Relaxed crystal structures

LaHg3 (P63/mmc), relaxed in PBE:
{"group": "P6_3/mmc", "cell": {"a": 6.921, "c": 5.128}, "sites": [["Hg", "6h", 0.8377, 0.6754, 0.25], ["La", "2c", "1/3", "2/3", 0.25]]}

SrHg3 (P63/mmc), relaxed in PBE:
{"group": "P6_3/mmc", "cell": {"a": 7.033, "c": 5.283}, "sites": [["Hg", "6h", 0.8428, 0.6856, 0.25], ["Sr", "2c", "1/3", "2/3", 0.25]]}

BaSn3 (P63/mmc), relaxed in PBE:
{"group": "P6_3/mmc", "cell": {"a": 7.406, "c": 5.459}, "sites": [["Sn", "6h", 0.8591, 0.7182, 0.25], ["Ba", "2c", "1/3", "2/3", 0.25]]}

LaAu3 (P63/mmc), relaxed in PBE:
{"group": "P6_3/mmc", "cell": {"a": 6.661, "c": 4.78}, "sites": [["Au", "6h", 0.8485, 0.697, 0.25], ["La", "2c", "1/3", "2/3", 0.25]]}

SrAu3 (P63/mmc), relaxed in PBE:
{"group": "P6_3/mmc", "cell": {"a": 6.818, "c": 4.711}, "sites": [["Au", "6h", 0.855, 0.71, 0.25], ["Sr", "2c", "1/3", "2/3", 0.25]]}

Ca3Bi (P63/mmc), relaxed in PBE:
{"group": "P6_3/mmc", "cell": {"a": 7.211, "c": 5.989}, "sites": [["Ca", "6h", 0.8321, 0.6642, 0.25], ["Bi", "2c", "1/3", "2/3", 0.25]]}

Ca3BiN (P63/mmc), no spin, relaxed in PBE:
{"group": "P6_3/mmc", "cell": {"a": 6.97, "c": 6.029}, "sites": [["Ca", "6h", 0.8495, 0.699, 0.25], ["Bi", "2c", "1/3", "2/3", 0.25], ["N", "2a", 0, 0, 0]]}

Y3Sn (P63/mmc), relaxed in PBE:
{"group": "P6_3/mmc", "cell": {"a": 6.858, "c": 5.6}, "sites": [["Y", "6h", 0.829, 0.658, 0.25], ["Sn", "2c", "1/3", "2/3", 0.25]]}

LaAl3 (P63/mmc), relaxed in PBE:
{"group": "P6_3/mmc", "cell": {"a": 6.689, "c": 4.623}, "sites": [["Al", "6h", 0.8621, 0.7242, 0.25], ["La", "2c", "1/3", "2/3", 0.25]]}

LaGa3 (P63/mmc), relaxed in PBE:
{"group": "P6_3/mmc", "cell": {"a": 6.654, "c": 4.574}, "sites": [["Ga", "6h", 0.8599, 0.7198, 0.25], ["La", "2c", "1/3", "2/3", 0.25]]}

SrGa3 (P63/mmc), no spin, relaxed in PBE:
{"group": "P6_3/mmc", "cell": {"a": 7.011, "c": 4.486}, "sites": [["Ga", "6h", 0.8639, 0.7278, 0.25], ["Sr", "2c", "1/3", "2/3", 0.25]]}

LaIn3 (P63/mmc), relaxed in PBE:
{"group": "P6_3/mmc", "cell": {"a": 7.003, "c": 5.182}, "sites": [["In", "6h", 0.8459, 0.6918, 0.25], ["La", "2c", "1/3", "2/3", 0.25]]}

LaGe3 (P63/mmc), no spin, relaxed in PBE:
{"group": "P6_3/mmc", "cell": {"a": 6.429, "c": 4.963}, "sites": [["Ge", "6h", 0.8591, 0.7182, 0.25], ["La", "2c", "1/3", "2/3", 0.25]]}

LaSn3 (P63/mmc), relaxed in PBE:
{"group": "P6_3/mmc", "cell": {"a": 6.759, "c": 5.721}, "sites": [["Sn", "6h", 0.8436, 0.6872, 0.25], ["La", "2c", "1/3", "2/3", 0.25]]}
